Relaxed structures: Cmcm TiSi2(021) on Fm-3m TiN(100)

3 cells of TiSi2(021) on 9 of TiN(100), with [3-12] along [011]; the film is strained by +3.5% and −3.4% in the plane and −0.2% along its normal. The learned potential PET-MAD placed the film on the substrate, for up to three pairs of terminations. DFT then relaxed up to 6 Å on each side of the interface, with the rest of the substrate held and the rest of the film rigid, and the same atoms of each slab alone.

The interface (54 N, 48 Si and 78 Ti atoms), relaxed in r2SCAN+rVV10:
180
Lattice="-8.9787 0 0 -2.9929 -8.9787 0 0 0 38.4" pbc="T T F"
N -8.977 -5.986 7.112
N -5.984 -5.986 7.112
N -2.992 -5.986 7.112
N -8.977 -2.993 7.112
N -5.984 -2.993 7.112
N -2.992 -2.993 7.112
N -8.977 0 7.112
N -5.984 0 7.112
N -2.991 0 7.112
Ti -10.475 -7.485 7.294
Ti -7.482 -7.485 7.294
Ti -4.489 -7.485 7.294
Ti -7.482 -4.492 7.294
Ti -4.489 -4.492 7.294
Ti -1.496 -4.492 7.294
Ti -7.482 -1.499 7.294
Ti -4.489 -1.499 7.294
Ti -1.496 -1.499 7.294
N -10.475 -7.484 9.275
N -7.482 -7.484 9.275
N -4.49 -7.484 9.275
Ti -8.981 -5.988 9.295
Ti -5.988 -5.988 9.295
Ti -2.995 -5.988 9.295
N -7.482 -4.491 9.275
N -4.49 -4.491 9.275
N -1.497 -4.491 9.275
Ti -8.981 -2.995 9.295
Ti -5.988 -2.995 9.295
Ti -2.995 -2.995 9.295
N -7.483 -1.498 9.275
N -4.49 -1.498 9.275
N -1.497 -1.498 9.275
Ti -5.988 -0.002 9.295
Ti -2.995 -0.002 9.295
Ti -0.002 -0.002 9.295
Ti -10.478 -7.482 11.375
Ti -7.485 -7.482 11.375
Ti -4.492 -7.482 11.375
N -8.979 -5.987 11.405
N -5.986 -5.987 11.405
N -2.993 -5.987 11.405
Ti -7.485 -4.49 11.375
Ti -4.492 -4.49 11.375
Ti -1.499 -4.49 11.375
N -8.979 -2.994 11.405
N -5.986 -2.994 11.405
N -2.993 -2.994 11.405
Ti -7.485 -1.497 11.375
Ti -4.492 -1.497 11.375
Ti -1.499 -1.497 11.375
N -5.986 -0.001 11.405
N -2.993 -0.001 11.405
N -0.001 -0.001 11.405
Ti -5.986 -8.967 13.517
N -10.476 -7.485 13.495
N -7.485 -7.483 13.48
N -4.489 -7.482 13.486
Ti -8.963 -5.974 13.519
Ti -5.989 -5.991 13.514
Ti -3.004 -5.996 13.523
N -7.483 -4.488 13.471
N -4.491 -4.491 13.503
N -1.501 -4.493 13.475
Ti -8.984 -2.995 13.506
Ti -5.997 -3.002 13.527
Ti -2.994 -2.986 13.513
N -7.485 -1.494 13.482
N -4.494 -1.5 13.503
N -1.502 -1.498 13.472
Ti -5.983 0 13.527
Ti -0.013 -0.015 13.519
Ti -10.466 -7.489 15.604
Ti -7.49 -7.507 15.603
Ti -4.487 -7.458 15.605
N -8.976 -5.99 15.62
N -2.99 -5.994 15.628
Ti -7.476 -4.493 15.578
Ti -1.527 -4.506 15.594
N -8.99 -2.993 15.6
N -5.995 -3.001 15.619
Ti -7.479 -1.484 15.601
Ti -1.524 -1.498 15.575
N -5.981 -0.007 15.647
N -2.999 -0.001 15.614
N -0.008 -0.003 15.634
N -5.985 -5.988 15.672
Ti -4.465 -4.481 15.662
N -2.992 -2.993 15.662
Ti -4.503 -1.526 15.651
Ti -6.174 -3.039 17.649
Ti -8.943 -8.954 17.729
Ti -5.919 -8.894 17.691
N -10.432 -7.506 17.74
N -7.465 -7.491 17.691
Ti -2.93 -6.062 17.701
Ti -8.917 -5.909 17.674
N -10.473 -4.518 17.657
N -7.515 -4.465 17.698
N -4.465 -4.475 17.729
Ti -9.022 -2.982 17.68
N -1.51 -1.457 17.666
Ti -0.062 -0.085 17.689
N -4.473 -7.472 17.779
Ti -6.044 -6.014 17.802
Ti -2.868 -2.948 17.788
N -7.528 -1.518 17.753
N -4.519 -1.526 17.774
Si -4.028 -4.715 19.549
Si -10.594 -7.821 19.599
Si -5.113 -1.772 19.603
Si -1.061 -2.983 20.117
Si -8.092 -6.008 20.198
Si -3.167 -0.118 20.233
Ti -7.891 -1.457 20.501
Ti -4.051 -7.432 20.553
Ti -6.068 -4.481 20.849
Ti -10.548 -5.597 21
Ti -8.552 -8.596 21.079
Ti -3.416 -2.675 21.132
Si -1.382 -1.058 21.526
Si -6.462 -7.067 21.564
Si -8.463 -4.053 21.568
Si -5.951 -2.188 21.949
Si -11.019 -8.227 21.973
Si -3.98 -5.237 21.99
Si -9.227 -6.868 22.82
Si -2.214 -3.936 22.858
Si -4.21 -0.894 22.85
Si -4.761 -8.043 23.182
Si -6.777 -5.074 23.231
Si -8.725 -2.055 23.174
Ti -6.723 -0.538 23.847
Ti -2.731 -6.541 23.853
Ti -4.733 -3.546 23.855
Ti -7.162 -7.616 24.137
Ti -9.15 -4.612 24.142
Ti -2.14 -1.626 24.108
Si -5.124 -6.087 24.761
Si -7.112 -3.084 24.76
Si -0.131 -0.092 24.756
Si -9.655 -7.265 25.156
Si -2.671 -4.272 25.156
Si -4.667 -1.279 25.156
Si -5.908 -8.905 25.99
Si -7.904 -5.912 25.99
Si -9.899 -2.919 25.99
Si -3.456 -7.095 26.353
Si -5.451 -4.102 26.353
Si -7.447 -1.109 26.353
Ti -8.419 -8.578 26.965
Ti -10.414 -5.585 26.965
Ti -3.431 -2.592 26.965
Ti -5.854 -6.633 27.246
Ti -7.849 -3.64 27.246
Ti -0.865 -0.647 27.246
Si -10.809 -8.12 27.907
Si -3.825 -5.127 27.907
Si -5.82 -2.134 27.907
Si -8.42 -6.336 28.314
Si -1.437 -3.343 28.314
Si -3.432 -0.35 28.314
Si -4.646 -7.968 29.092
Si -6.642 -4.975 29.092
Si -8.637 -1.982 29.092
Si -2.127 -6.132 29.526
Si -4.122 -3.139 29.526
Si -6.117 -0.146 29.526
Ti -7.079 -7.554 30.107
Ti -9.074 -4.561 30.107
Ti -2.091 -1.568 30.107
Ti -11.553 -8.678 30.372
Ti -4.569 -5.685 30.372
Ti -6.565 -2.692 30.372
Si -9.507 -7.219 31.018
Si -2.523 -4.226 31.018
Si -4.519 -1.234 31.018
Si -4.849 -8.108 31.404
Si -6.845 -5.116 31.404
Si -8.84 -2.123 31.404

The strained slab of Cmcm TiSi2(021) alone (48 Si and 24 Ti atoms), relaxed in r2SCAN+rVV10:
72
Lattice="-8.9787 0 0 -2.9929 -8.9787 0 0 0 25.6" pbc="T T F"
Si -10.763 -8.081 6.959
Si -3.78 -5.088 6.959
Si -5.775 -2.096 6.959
Si -8.127 -6.004 7.253
Si -1.143 -3.011 7.253
Si -3.139 -0.019 7.253
Ti -4.093 -7.531 7.967
Ti -6.088 -4.538 7.967
Ti -8.084 -1.545 7.967
Ti -8.571 -8.692 8.266
Ti -10.566 -5.699 8.266
Ti -3.583 -2.706 8.266
Si -6.541 -7.105 8.765
Si -8.537 -4.112 8.765
Si -1.553 -1.119 8.765
Si -10.993 -8.246 9.264
Si -4.01 -5.254 9.264
Si -6.005 -2.261 9.264
Si -9.205 -6.903 10.042
Si -2.221 -3.91 10.042
Si -4.217 -0.917 10.042
Si -4.829 -8.111 10.427
Si -6.824 -5.119 10.427
Si -8.82 -2.126 10.427
Ti -2.789 -6.587 11.089
Ti -4.785 -3.594 11.089
Ti -6.78 -0.601 11.089
Ti -7.213 -7.668 11.388
Ti -9.208 -4.675 11.388
Ti -2.225 -1.682 11.388
Si -5.183 -6.135 11.988
Si -7.178 -3.142 11.988
Si -0.195 -0.149 11.988
Si -9.707 -7.31 12.387
Si -2.723 -4.317 12.387
Si -4.719 -1.324 12.387
Si -5.96 -8.95 13.22
Si -7.956 -5.957 13.22
Si -9.951 -2.964 13.22
Si -3.508 -7.14 13.583
Si -5.503 -4.147 13.583
Si -7.498 -1.154 13.583
Ti -8.471 -8.623 14.196
Ti -10.466 -5.63 14.196
Ti -3.482 -2.637 14.196
Ti -5.905 -6.678 14.476
Ti -7.901 -3.685 14.476
Ti -0.917 -0.692 14.476
Si -10.86 -8.165 15.137
Si -3.877 -5.173 15.137
Si -5.872 -2.179 15.137
Si -8.472 -6.381 15.545
Si -1.489 -3.388 15.545
Si -3.484 -0.395 15.545
Si -4.698 -8.013 16.322
Si -6.694 -5.02 16.322
Si -8.689 -2.027 16.322
Si -2.179 -6.177 16.757
Si -4.174 -3.184 16.757
Si -6.169 -0.191 16.757
Ti -7.131 -7.599 17.338
Ti -9.126 -4.606 17.338
Ti -2.143 -1.613 17.338
Ti -11.605 -8.723 17.603
Ti -4.621 -5.73 17.603
Ti -6.617 -2.737 17.603
Si -9.559 -7.264 18.249
Si -2.575 -4.272 18.249
Si -4.571 -1.279 18.249
Si -4.901 -8.154 18.635
Si -6.897 -5.161 18.635
Si -8.892 -2.168 18.635
